Relaxed point defects in AgAu6Sc7O14 (P-1)

Each is one defect in a periodic cell, named by the atoms that it adds and removes. Nearby atoms may have rearranged, and its site needn't be the most stable one. Unless it was free, the lattice is the bulk crystal's, which may come from another functional.

Ag in place of one O atom (Ag5Au24O55Sc28, charge +3), loosely relaxed in r2SCAN:
112
Lattice="7.9336 -6.6947 -6.1119 1.2198 -1.4081 12.2224 -7.9339 -8.103 6.1114" pbc="T T T"
O 5.502 -8.866 -4.076
Sc 6.083 -7.081 -3.09
O 4.273 -7.437 -2.1
O 3.635 -4.262 -2.016
Ag 1.082 -10.137 -0.127
Ag 4.848 -6.829 -0.067
Au 2.413 -12.678 0.009
Au 3.622 -4.208 0.017
Au 0.583 -3.202 0.025
Au 4.834 -10.602 0.061
Au 1.278 -6.444 0.072
Au 2.968 -8.62 0.621
O 2.472 -12.646 2.038
O -0.69 -11.633 2.032
O -1.27 -8.512 2.049
O 7.253 -8.496 2.023
O 3.654 -4.225 2.048
O -0.008 -14.808 2.078
O 4.852 -10.615 2.088
O 1.285 -6.35 2.093
O -1.849 -5.318 2.073
O 0.579 -3.169 2.065
O 4.228 -7.376 2.161
Sc 0.59 -13.06 2.985
Sc -2.512 -12.024 3.038
Sc -3.146 -8.807 3.042
Sc -0.611 -6.728 3.018
Sc 4.91 -5.604 3.048
Sc 5.484 -8.809 3.097
Sc -3.684 -5.677 3.129
Sc 1.817 -4.516 3.056
Sc -1.246 -3.549 3.092
Sc 1.191 -1.388 3.092
Sc -0.205 -9.914 3.193
Sc 3.152 -11.075 3.252
Sc 2.489 -7.582 3.355
O 0.631 -8.199 3.946
O 1.214 -11.213 3.971
O 3.586 -9.207 4.044
O -1.207 -13.359 4.06
O -1.936 -10.244 4.11
O -4.938 -9.184 4.086
O -2.408 -7.088 4.082
O 6.107 -7.046 4.065
O 0 -4.981 4.073
O -3.078 -3.884 4.142
O 2.431 -2.795 4.083
O -0.641 -1.781 4.083
O 3.074 -5.856 4.162
Au 1.215 -11.223 6.045
Au -1.037 -13.216 6.092
Au -1.854 -10.205 6.145
Au -4.938 -9.175 6.111
Au 3.601 -9.184 6.096
Ag 0.583 -8.132 6.103
Au -2.411 -7.053 6.109
Au 6.069 -7.093 6.102
Au -0.014 -4.979 6.116
Au 2.437 -2.823 6.12
Au -0.649 -1.797 6.109
Au 3.02 -5.972 6.192
O 1.824 -14.47 8.101
O -1.213 -13.368 8.127
O 1.171 -11.292 8.093
O -4.922 -9.194 8.138
O 3.646 -9.164 8.122
O -2.405 -7.054 8.137
O 6.08 -7.062 8.139
O 4.316 -12.393 8.154
O -1.818 -10.235 8.168
O 0.61 -8.111 8.225
O 3.021 -6.04 8.215
O 0.015 -4.986 8.159
O 2.434 -2.861 8.153
Sc 0.005 -14.83 9.117
Sc 2.443 -12.69 9.06
Sc 1.828 -9.549 9.133
Sc -4.25 -7.466 9.09
Sc -0.609 -11.642 9.186
Sc -3.662 -10.557 9.188
Sc 4.855 -10.582 9.179
Sc -1.21 -8.482 9.195
Sc 4.268 -7.458 9.195
Sc 1.217 -6.401 9.238
Sc -1.778 -5.322 9.155
Sc 3.617 -4.259 9.202
Sc 0.6 -3.185 9.151
O 3.026 -10.97 10.069
O -3.065 -8.81 10.121
O -6.083 -7.713 10.146
O 1.179 -1.43 10.102
O 0.588 -13.093 10.17
O -2.444 -11.971 10.195
O 0.009 -9.905 10.215
O -0.629 -6.713 10.231
O -3.608 -5.733 10.212
O 1.791 -4.593 10.214
O -1.242 -3.543 10.182
O 2.46 -7.829 10.264
Au 0.351 -13.249 12.212
Au -2.485 -11.966 12.236
Au -0.028 -9.897 12.244
Ag -3.095 -8.807 12.231
Au -6.082 -7.753 12.18
Au -3.611 -5.717 12.247
Au -1.206 -3.557 12.223
Ag 1.192 -1.479 12.201
Au -0.619 -6.732 12.262
O -2.496 -11.997 14.277
O -3.08 -8.803 14.343
Sc -4.924 -9.175 15.278
O -4.336 -7.393 16.316

Ag in place of one O atom (Ag5Au24O55Sc28, charge -1), loosely relaxed in r2SCAN:
112
Lattice="7.9336 -6.6947 -6.1119 1.2198 -1.4081 12.2224 -7.9339 -8.103 6.1114" pbc="T T T"
O 5.53 -8.857 -4.11
Sc 6.075 -7.078 -3.078
O 4.25 -7.408 -2.261
O 3.569 -4.285 -2.015
Au 1.105 -6.168 -0.078
Au 4.812 -10.522 0.018
Au 2.761 -8.337 0.026
Ag 4.925 -6.916 -0.027
Au 3.627 -4.27 0.036
Au 0.581 -3.176 0
Ag 1.398 -10.306 0.921
O 7.284 -8.482 2.04
O 1.141 -6.216 1.985
O -1.872 -5.322 2.048
O -0.004 -14.822 2.093
O 2.47 -12.797 2.072
O -0.766 -11.705 2.103
O 4.867 -10.599 2.084
O -1.315 -8.515 2.08
O 3.679 -4.256 2.084
O 0.59 -3.164 2.053
O 4.434 -7.339 2.227
Sc 2.468 -7.72 2.712
Sc 0.583 -13.071 3.001
Sc -0.602 -6.735 3.006
Sc -3.118 -8.812 3.105
Sc 5.454 -8.81 3.116
Sc -3.674 -5.662 3.122
Sc 1.81 -4.576 3.068
Sc -1.253 -3.558 3.057
Sc 1.185 -1.415 3.087
Sc -2.498 -12.013 3.203
Sc 3.068 -11.019 3.152
Sc -0.099 -9.894 3.189
Sc 4.88 -5.662 3.198
O 3.519 -9.18 3.95
O 0.693 -8.149 3.855
O 2.97 -6.029 4.027
O -1.195 -13.403 4.131
O 1.198 -11.301 4.065
O -4.953 -9.194 4.106
O -2.411 -7.065 4.099
O 6.19 -7.065 4.137
O -0.031 -4.965 4.062
O -3.078 -3.869 4.063
O 2.43 -2.821 4.086
O -0.644 -1.799 4.082
O -1.913 -10.226 4.159
Au 3.553 -9.162 5.996
Ag 0.643 -8.105 6.014
Au 1.194 -11.282 6.117
Au -4.938 -9.202 6.138
Au -2.415 -7.071 6.127
Au -5.481 -6.085 6.141
Au 2.987 -6.017 6.061
Au -0.034 -4.964 6.093
Au 2.44 -2.827 6.119
Au -0.624 -1.819 6.118
Au -1.052 -13.241 6.169
Au -1.848 -10.221 6.188
Au 6.149 -7.045 6.151
O 3.604 -9.161 8.032
O 4.281 -12.416 8.144
O 3.023 -5.975 8.098
O -0.013 -4.948 8.129
O 1.84 -14.438 8.153
O -1.213 -13.355 8.212
O 1.15 -11.308 8.161
O -1.812 -10.264 8.211
O -4.908 -9.205 8.173
O 0.566 -8.132 8.155
O -2.441 -7.087 8.158
O 6.122 -6.99 8.171
O 2.44 -2.84 8.15
Sc 0.009 -14.821 9.136
Sc 4.841 -10.573 9.115
Sc 4.259 -7.442 9.075
Sc 1.196 -6.389 9.118
Sc -1.829 -5.306 9.115
Sc 2.446 -12.653 9.201
Sc -3.661 -10.59 9.183
Sc 1.831 -9.541 9.151
Sc -1.207 -8.48 9.194
Sc -4.258 -7.474 9.202
Sc 3.616 -4.26 9.181
Sc 0.593 -3.176 9.159
Sc -0.607 -11.644 9.274
O 3.045 -10.929 10.044
O 2.425 -7.736 10.096
O 1.199 -1.431 10.112
O 0.616 -13.08 10.234
O 0.018 -9.872 10.232
O -3.049 -8.85 10.155
O -6.11 -7.765 10.2
O -0.628 -6.697 10.176
O -3.631 -5.704 10.197
O 1.789 -4.597 10.17
O -1.219 -3.562 10.177
O -2.451 -11.954 10.268
Au -6.083 -7.767 12.232
Au -0.638 -6.725 12.223
Au -3.644 -5.716 12.233
Au -1.196 -3.553 12.203
Ag 1.214 -1.471 12.213
Au 0.475 -13.144 12.274
Au -2.468 -11.972 12.305
Au -0.013 -9.907 12.269
Ag -3.035 -8.832 12.26
O -2.47 -12.003 14.341
O -3.069 -8.823 14.366
Sc -4.91 -9.165 15.285
O -4.308 -7.41 16.336

Ag in place of one O atom (Ag5Au24O55Sc28, charge -3), loosely relaxed in r2SCAN:
112
Lattice="7.9336 -6.6947 -6.1119 1.2198 -1.4081 12.2224 -7.9339 -8.103 6.1114" pbc="T T T"
O 5.561 -8.887 -4.131
Sc 6.09 -7.093 -3.097
O 4.294 -7.494 -2.224
O 3.69 -4.232 -2.052
Ag 4.273 -7.003 -0.019
Au 1.48 -6.413 0
Au 3.654 -4.225 0.017
Au 0.604 -3.219 0.019
Au 2.475 -8.948 0.546
Ag 0.697 -10.76 0.596
O 4.989 -10.594 2.007
O 7.313 -8.477 2.013
O -1.815 -5.33 2.048
O 2.432 -12.807 2.06
O -1.251 -8.521 2.122
O 1.182 -6.204 2.116
O 3.664 -4.227 2.083
O 0.617 -3.174 2.057
O 0.03 -14.754 2.152
O 4.427 -7.305 2.246
O -0.539 -11.646 2.485
Sc -2.452 -12 2.85
Sc 3.089 -10.966 2.833
Sc 2.504 -7.64 2.911
Sc -0.564 -6.731 3.038
Sc 1.191 -1.391 3.033
Sc -3.092 -8.791 3.091
Sc 5.482 -8.786 3.075
Sc -3.658 -5.661 3.056
Sc 1.833 -4.546 3.122
Sc -1.227 -3.555 3.06
Sc 4.912 -5.631 3.194
Sc 0.59 -13.068 3.269
Sc -0.093 -9.907 3.351
O 3.565 -9.228 3.92
O 0.721 -8.118 3.951
O -3.065 -3.88 4.034
O -1.328 -13.484 4.122
O 1.427 -11.212 4.059
O -1.978 -10.217 4.133
O -4.93 -9.165 4.114
O 6.192 -7.101 4.089
O -2.409 -7.039 4.094
O 3.034 -5.951 4.117
O -0.026 -4.935 4.102
O 2.441 -2.766 4.091
O -0.625 -1.805 4.067
Au 3.607 -9.161 5.989
Au -1.305 -13.426 6.143
Au 1.286 -11.205 6.081
Au -1.871 -10.233 6.148
Au -4.934 -9.18 6.134
Ag 0.67 -8.074 6.075
Au 5.983 -7.288 6.107
Au -2.403 -7.045 6.122
Au -5.442 -6.087 6.116
Au 3.03 -5.99 6.147
Au -0.006 -4.946 6.129
Au -3.032 -3.857 6.075
Au 2.461 -2.807 6.131
Au -0.641 -1.795 6.099
O 3.635 -9.136 8.044
O 1.901 -14.481 8.121
O 4.322 -12.403 8.068
O 1.191 -11.227 8.102
O -1.271 -13.37 8.178
O -1.796 -10.232 8.169
O -4.9 -9.17 8.156
O 0.589 -8.109 8.182
O -2.398 -7.059 8.153
O 6.033 -7.124 8.15
O 3.064 -5.986 8.178
O 0.028 -4.948 8.161
O 2.458 -2.848 8.17
Sc 0.048 -14.784 9.12
Sc 2.463 -12.643 9.144
Sc 4.854 -10.577 9.076
Sc -0.565 -11.649 9.211
Sc -3.653 -10.555 9.152
Sc 1.859 -9.528 9.174
Sc -1.182 -8.484 9.192
Sc 4.281 -7.458 9.233
Sc -4.233 -7.429 9.17
Sc 1.232 -6.389 9.163
Sc -1.791 -5.297 9.162
Sc 3.644 -4.254 9.25
Sc 0.623 -3.142 9.167
O 0.683 -13.043 9.966
O 3.089 -10.921 10.033
O -3.031 -8.811 10.128
O 2.421 -7.761 10.12
O -3.651 -5.617 10.106
O 1.213 -1.41 10.119
O -2.461 -11.887 10.209
O 0.025 -9.883 10.227
O -6.027 -7.807 10.223
O -0.606 -6.703 10.199
O 1.8 -4.589 10.204
O -1.197 -3.539 10.164
Au -3.631 -5.675 12.149
Ag 1.13 -15.669 12.246
Au -0.36 -13.275 12.211
Au -2.628 -11.804 12.248
Ag -3.005 -8.788 12.235
Au -6.024 -7.801 12.232
Au -0.586 -6.758 12.233
Au -1.161 -3.573 12.189
Au 0.016 -9.967 12.285
O -2.549 -11.91 14.297
O -3.054 -8.816 14.342
Sc -4.896 -9.162 15.311
O -4.259 -7.387 16.296

Ag in place of one O atom (Ag5Au24O55Sc28, charge +2, atomic moments summing to 0.8 μB), loosely relaxed in r2SCAN:
112
Lattice="7.9336 -6.6947 -6.1119 1.2198 -1.4081 12.2224 -7.9339 -8.103 6.1114" pbc="T T T"
O 5.495 -8.856 -4.066
Sc 6.08 -7.08 -3.075
O 4.271 -7.437 -2.078
O 3.636 -4.256 -2
Ag 1 -10.164 -0.125
Au 2.413 -12.694 -0.016
Au 7.283 -8.487 0.001
Ag 4.689 -6.949 -0.004
Au 3.629 -4.215 0.036
Au 0.584 -3.186 0.027
Au 1.286 -6.43 0.074
Au 2.875 -8.787 0.875
O 2.456 -12.681 2.015
O -0.709 -11.676 2.011
O -1.288 -8.477 2.02
O 7.264 -8.493 2.029
O -0.014 -14.806 2.085
O 4.928 -10.609 2.082
O 1.286 -6.321 2.11
O -1.843 -5.309 2.069
O 3.665 -4.225 2.069
O 0.584 -3.162 2.068
O 4.274 -7.346 2.198
Sc 0.588 -13.058 3
Sc -0.601 -6.718 3.012
Sc -2.502 -12.02 3.07
Sc 3.135 -11.024 3.115
Sc -0.157 -9.899 3.064
Sc -3.127 -8.802 3.06
Sc 5.494 -8.805 3.111
Sc -3.679 -5.673 3.109
Sc 4.912 -5.598 3.106
Sc 1.819 -4.517 3.062
Sc -1.245 -3.545 3.09
Sc 1.19 -1.385 3.087
Sc 2.484 -7.596 3.354
O 1.223 -11.197 3.933
O 0.622 -8.203 3.931
O -1.216 -13.374 4.07
O -1.867 -10.231 4.073
O -4.928 -9.182 4.089
O 3.602 -9.215 4.053
O -2.405 -7.078 4.08
O 6.13 -7.049 4.093
O -0.003 -4.969 4.081
O -3.072 -3.89 4.119
O 2.437 -2.783 4.084
O -0.638 -1.78 4.086
O 3.068 -5.855 4.175
Au 1.207 -11.231 6.012
Au -1.129 -13.298 6.103
Au -1.828 -10.213 6.115
Au -4.927 -9.174 6.116
Au 3.612 -9.185 6.102
Ag 0.575 -8.141 6.088
Au -2.406 -7.059 6.11
Au 6.069 -7.1 6.127
Au -0.004 -4.979 6.124
Au 2.444 -2.816 6.12
Au 3.024 -5.97 6.202
Au -3.037 -3.909 6.154
O 1.827 -14.474 8.099
O -1.233 -13.386 8.14
O 4.317 -12.384 8.134
O 1.172 -11.29 8.066
O -1.825 -10.233 8.143
O -4.919 -9.182 8.143
O 3.653 -9.158 8.13
O -2.409 -7.042 8.14
O 0.614 -8.106 8.212
O 6.074 -7.06 8.162
O 3.029 -6.036 8.224
O 0.019 -4.987 8.168
O 2.445 -2.862 8.152
Sc 2.444 -12.683 9.049
Sc 0.009 -14.832 9.117
Sc 1.83 -9.548 9.135
Sc -4.252 -7.446 9.107
Sc 0.608 -3.186 9.149
Sc -0.61 -11.64 9.151
Sc 4.85 -10.584 9.194
Sc -3.659 -10.546 9.184
Sc -1.209 -8.477 9.168
Sc 4.266 -7.456 9.215
Sc 1.22 -6.403 9.241
Sc -1.78 -5.315 9.183
Sc 3.625 -4.258 9.207
O 0.586 -13.086 10.149
O 3.017 -10.975 10.06
O -3.057 -8.8 10.117
O 1.191 -1.429 10.101
O -2.429 -11.942 10.207
O -0.001 -9.906 10.186
O -6.087 -7.713 10.15
O -0.627 -6.723 10.229
O -3.65 -5.681 10.178
O 1.798 -4.59 10.214
O -1.216 -3.536 10.198
O 2.454 -7.828 10.257
Au 0.321 -13.29 12.187
Au -2.474 -11.951 12.249
Au -0.057 -9.869 12.213
Ag -3.081 -8.798 12.227
Au -6.089 -7.75 12.181
Au -3.637 -5.683 12.22
Au -1.205 -3.546 12.235
Ag 1.205 -1.482 12.203
Au -0.625 -6.729 12.259
O -2.484 -11.996 14.291
O -3.07 -8.811 14.338
Sc -4.914 -9.174 15.272
O -4.331 -7.39 16.292

Ag in place of one O atom (Ag5Au24O55Sc28, charge -2, atomic moments summing to 0.7 μB), loosely relaxed in r2SCAN:
112
Lattice="7.9336 -6.6947 -6.1119 1.2198 -1.4081 12.2224 -7.9339 -8.103 6.1114" pbc="T T T"
O 5.536 -8.866 -4.107
Sc 6.094 -7.087 -3.069
O 4.274 -7.459 -2.141
O 3.696 -4.25 -2.057
Ag 4.407 -7.17 -0.004
Au 1.29 -6.355 0.014
Au 3.673 -4.228 -0.004
Au 0.602 -3.179 0.017
Ag 0.611 -10.77 0.49
Au 2.474 -8.997 0.648
O 2.431 -12.774 2.05
O 4.993 -10.601 2.007
O 7.325 -8.468 2.009
O -1.817 -5.326 2.045
O -1.245 -8.522 2.114
O 1.227 -6.246 2.063
O 3.665 -4.232 2.053
O 0.615 -3.167 2.054
O 0.022 -14.758 2.162
O 4.382 -7.291 2.178
O -0.522 -11.63 2.449
Sc -2.44 -12.007 2.83
Sc 3.104 -10.964 2.873
Sc 5.494 -8.789 3.028
Sc 2.503 -7.655 3.012
Sc -0.575 -6.732 3.018
Sc 1.2 -1.382 3.042
Sc -3.098 -8.795 3.074
Sc -3.66 -5.66 3.065
Sc 1.837 -4.536 3.091
Sc -1.227 -3.553 3.051
Sc 4.915 -5.617 3.162
Sc 0.596 -13.06 3.254
Sc -0.101 -9.905 3.351
O 3.6 -9.21 3.948
O 0.703 -8.101 3.971
O -3.053 -3.881 4.041
O -1.319 -13.456 4.111
O 1.421 -11.197 4.067
O -1.982 -10.227 4.119
O -4.924 -9.165 4.108
O 6.14 -7.108 4.065
O -2.399 -7.045 4.084
O 3.037 -5.944 4.114
O -0.003 -4.951 4.077
O 2.45 -2.782 4.076
O -0.617 -1.812 4.066
Au 3.61 -9.176 6.023
Au -1.272 -13.395 6.132
Au 1.292 -11.193 6.09
Au -1.856 -10.226 6.132
Au -4.93 -9.164 6.126
Ag 0.671 -8.072 6.105
Au 5.93 -7.333 6.094
Au -2.389 -7.043 6.115
Au -5.454 -6.07 6.111
Au 0.015 -4.96 6.118
Au -3.015 -3.873 6.075
Au 2.447 -2.812 6.121
Au -0.625 -1.792 6.096
Au 3.027 -5.989 6.152
O 1.893 -14.478 8.123
O 4.33 -12.384 8.085
O 1.205 -11.213 8.109
O -4.901 -9.163 8.147
O 3.633 -9.146 8.082
O 6.044 -7.152 8.144
O -2.391 -7.048 8.148
O -1.266 -13.379 8.167
O -1.794 -10.222 8.152
O 0.625 -8.108 8.22
O 3.051 -5.997 8.186
O 0.035 -4.958 8.158
O 2.461 -2.852 8.163
Sc 0.047 -14.781 9.148
Sc 2.464 -12.643 9.137
Sc 4.85 -10.577 9.127
Sc -3.647 -10.547 9.138
Sc -0.567 -11.649 9.184
Sc 1.861 -9.543 9.22
Sc -1.183 -8.479 9.184
Sc -4.232 -7.422 9.152
Sc 4.288 -7.448 9.195
Sc 1.232 -6.381 9.187
Sc -1.785 -5.29 9.17
Sc 3.651 -4.252 9.249
Sc 0.626 -3.145 9.161
O 0.68 -13.029 9.968
O 3.087 -10.935 10.085
O -3.033 -8.806 10.114
O -3.65 -5.617 10.117
O 1.217 -1.416 10.118
O -2.464 -11.892 10.19
O 0.006 -9.889 10.226
O -6.019 -7.794 10.219
O 2.461 -7.765 10.198
O -0.608 -6.7 10.203
O 1.804 -4.581 10.205
O -1.2 -3.523 10.168
Au -0.396 -13.326 12.194
Au -2.632 -11.816 12.233
Ag -3.025 -8.785 12.225
Au -6.027 -7.785 12.231
Au -0.601 -6.738 12.235
Au -3.627 -5.655 12.163
Au -1.165 -3.555 12.201
Ag 1.127 -15.719 12.251
Au -0.01 -9.954 12.279
O -2.547 -11.921 14.283
O -3.052 -8.808 14.336
Sc -4.895 -9.162 15.298
O -4.264 -7.388 16.299

Ag in place of one Sc atom (Ag5Au24O56Sc27, charge -2), relaxed in r2SCAN:
112
Lattice="7.9336 -6.6947 -6.1119 1.2198 -1.4081 12.2224 -7.9339 -8.103 6.1114" pbc="T T T"
O 5.507 -8.815 -4.089
Sc 6.104 -7.035 -3.068
O 4.266 -7.413 -2.111
O 3.634 -4.26 -2.054
Au 1.952 -9.484 -0.059
Au 2.419 -12.687 -0.008
Au 7.291 -8.461 -0.007
Ag 4.274 -7.392 0.004
Au 1.246 -6.327 -0.008
Au 3.652 -4.253 -0.009
Au 0.605 -3.149 0
Ag -0.001 -0.006 0.002
O -0.696 -11.916 1.94
O 2.139 -9.459 1.928
O 2.444 -12.707 2.021
O 4.925 -10.578 2.046
O 7.301 -8.462 2.026
O -1.44 -8.236 1.953
O 1.241 -6.31 2.015
O 3.669 -4.236 2.036
O 0.611 -3.17 2.041
O 0.007 -14.837 2.111
O 4.308 -7.372 2.114
O -1.852 -5.252 2.055
Sc -2.417 -11.952 3.048
Sc 3.02 -10.924 3.044
Ag 0.006 -9.871 2.991
Sc 0.6 -13.031 3.068
Sc -3.044 -8.801 3.08
Sc 5.466 -8.798 3.058
Sc 2.421 -7.768 3.059
Sc -0.589 -6.733 3.055
Sc -3.659 -5.659 3.067
Sc 4.877 -5.651 3.077
Sc 1.832 -4.584 3.06
Sc -1.224 -3.533 3.055
Sc 1.207 -1.402 3.068
O -1.246 -13.393 4.097
O -4.945 -9.171 4.074
O 3.666 -9.181 4.089
O 0.697 -7.861 4.102
O -2.434 -7.027 4.104
O 6.135 -7.049 4.077
O 3.061 -5.949 4.081
O 0.001 -4.897 4.063
O -3.062 -3.858 4.069
O 2.459 -2.821 4.061
O -0.631 -1.775 4.075
O 1.4 -11.485 4.154
O -2.102 -10.268 4.157
Au -1.252 -13.402 6.124
Au 1.265 -11.33 6.14
Au -1.905 -10.231 6.142
Au -4.932 -9.165 6.105
Au 3.641 -9.168 6.113
Ag 0.626 -8.052 6.144
Au 6.11 -7.059 6.113
Au -2.417 -7.033 6.128
Au 3.033 -5.982 6.116
Au 0.008 -4.929 6.105
Au -3.032 -3.865 6.114
Au 2.46 -2.819 6.099
O 1.837 -14.438 8.131
O 4.284 -12.346 8.137
O -4.901 -9.17 8.138
O 3.631 -9.168 8.143
O 6.085 -7.056 8.146
O 2.453 -2.835 8.135
O -1.228 -13.392 8.159
O 1.207 -11.257 8.17
O -1.804 -10.222 8.17
O 0.606 -8.103 8.231
O -2.413 -7.043 8.158
O 3.034 -5.995 8.156
O 0.016 -4.949 8.15
Sc 0.01 -14.813 9.143
Sc 2.445 -12.676 9.131
Sc -3.657 -10.556 9.146
Sc 4.888 -10.559 9.139
Sc 4.286 -7.414 9.149
Sc 0.615 -3.16 9.14
Sc -0.612 -11.637 9.167
Sc 1.815 -9.503 9.18
Sc -1.22 -8.459 9.193
Sc -4.264 -7.407 9.154
Sc 1.217 -6.356 9.186
Sc -1.825 -5.277 9.167
Sc 3.668 -4.238 9.175
O 0.623 -13.044 10.14
O 3.055 -10.927 10.137
O -3.062 -8.813 10.121
O 1.201 -1.416 10.109
O -2.441 -11.961 10.178
O -0.005 -9.894 10.176
O -6.064 -7.788 10.18
O 2.459 -7.753 10.183
O -0.617 -6.681 10.202
O -3.626 -5.66 10.164
O 1.821 -4.568 10.179
O -1.202 -3.516 10.173
Au 0.587 -13.151 12.171
Au -2.455 -11.961 12.216
Au -0.097 -9.79 12.195
Ag -3.065 -8.806 12.234
Au -6.074 -7.771 12.21
Au -0.631 -6.669 12.242
Au -3.641 -5.661 12.205
Au -1.197 -3.515 12.21
O -2.463 -11.972 14.251
O -3.087 -8.79 14.343
Sc -4.887 -9.16 15.281
O -4.304 -7.373 16.293

Ag in place of one Sc atom (Ag5Au24O56Sc27, charge -1, atomic moments summing to 0.9 μB), relaxed in r2SCAN:
112
Lattice="7.9336 -6.6947 -6.1119 1.2198 -1.4081 12.2224 -7.9339 -8.103 6.1114" pbc="T T T"
O 5.516 -8.822 -4.09
Sc 6.1 -7.04 -3.062
O 4.264 -7.414 -2.121
O 3.619 -4.267 -2.047
Au 1.969 -9.481 -0.085
Au 2.415 -12.686 -0.008
Au 7.298 -8.464 -0.009
Ag 4.29 -7.385 -0.005
Au 1.243 -6.34 -0.012
Au 3.645 -4.258 -0.001
Au 0.604 -3.156 0
O 2.162 -9.453 1.9
O 2.43 -12.694 2.027
O -0.663 -11.749 1.999
O 4.935 -10.574 2.04
O 7.305 -8.458 2.024
O -1.34 -8.38 2.001
O 1.235 -6.321 2.02
O 3.671 -4.235 2.044
O 0.609 -3.167 2.044
O 0.002 -14.802 2.11
O 4.32 -7.367 2.109
O -1.84 -5.289 2.053
Sc 3.047 -10.909 3.009
Ag -0.001 -9.868 3.017
Sc 2.451 -7.768 3.021
Sc -0.588 -6.735 3.05
Sc 0.599 -13.028 3.07
Sc -2.451 -11.951 3.088
Sc -3.071 -8.814 3.11
Sc 5.48 -8.794 3.059
Sc -3.662 -5.663 3.071
Sc 4.88 -5.646 3.088
Sc 1.836 -4.581 3.05
Sc -1.222 -3.541 3.053
Sc 1.203 -1.394 3.067
O 0.661 -8.019 4.039
O -1.241 -13.383 4.093
O 1.307 -11.344 4.102
O -4.955 -9.172 4.078
O 3.668 -9.178 4.076
O -2.42 -7.04 4.094
O 6.139 -7.045 4.084
O 3.044 -5.967 4.077
O 0.004 -4.933 4.061
O -3.057 -3.865 4.061
O 2.445 -2.815 4.062
O -0.63 -1.78 4.071
O -2.135 -10.272 4.19
Au -1.243 -13.394 6.128
Au 1.234 -11.286 6.113
Au -4.939 -9.164 6.111
Au 3.645 -9.17 6.101
Ag -7.931 -8.102 6.11
Ag 0.637 -8.047 6.116
Au -2.412 -7.04 6.124
Au 6.131 -7.045 6.118
Au 3.027 -5.99 6.111
Au 0.005 -4.951 6.106
Au -3.023 -3.868 6.106
Au 2.454 -2.818 6.098
Au -1.922 -10.236 6.172
O 1.835 -14.433 8.13
O 4.287 -12.356 8.132
O -4.907 -9.164 8.145
O 3.634 -9.17 8.129
O 6.104 -7.038 8.149
O 2.45 -2.836 8.132
O -1.227 -13.384 8.166
O 1.199 -11.27 8.151
O -1.805 -10.226 8.192
O 0.6 -8.101 8.216
O -2.417 -7.038 8.156
O 3.03 -5.997 8.15
O 0.01 -4.952 8.151
Sc 0.011 -14.811 9.146
Sc 2.445 -12.678 9.132
Sc 4.891 -10.563 9.128
Sc -4.264 -7.403 9.149
Sc 4.282 -7.419 9.136
Sc 0.613 -3.159 9.141
Sc -0.612 -11.636 9.188
Sc -3.661 -10.553 9.159
Sc 1.812 -9.504 9.158
Sc -1.222 -8.457 9.192
Sc 1.215 -6.36 9.187
Sc -1.824 -5.276 9.175
Sc 3.653 -4.242 9.172
O 3.053 -10.924 10.117
O -3.067 -8.803 10.126
O 1.206 -1.413 10.108
O 0.627 -13.046 10.166
O -2.446 -11.96 10.192
O 0.001 -9.882 10.193
O -6.078 -7.755 10.181
O 2.459 -7.761 10.176
O -0.62 -6.685 10.205
O -3.648 -5.646 10.161
O 1.815 -4.571 10.18
O -1.202 -3.514 10.176
Au 0.603 -13.089 12.206
Au -2.459 -11.965 12.229
Au -0.053 -9.847 12.219
Ag -3.059 -8.81 12.236
Au -6.081 -7.752 12.21
Au -0.629 -6.698 12.241
Au -3.649 -5.658 12.202
Au -1.19 -3.519 12.211
O -2.468 -11.974 14.263
O -3.066 -8.804 14.342
Sc -4.891 -9.161 15.269
O -4.301 -7.379 16.291
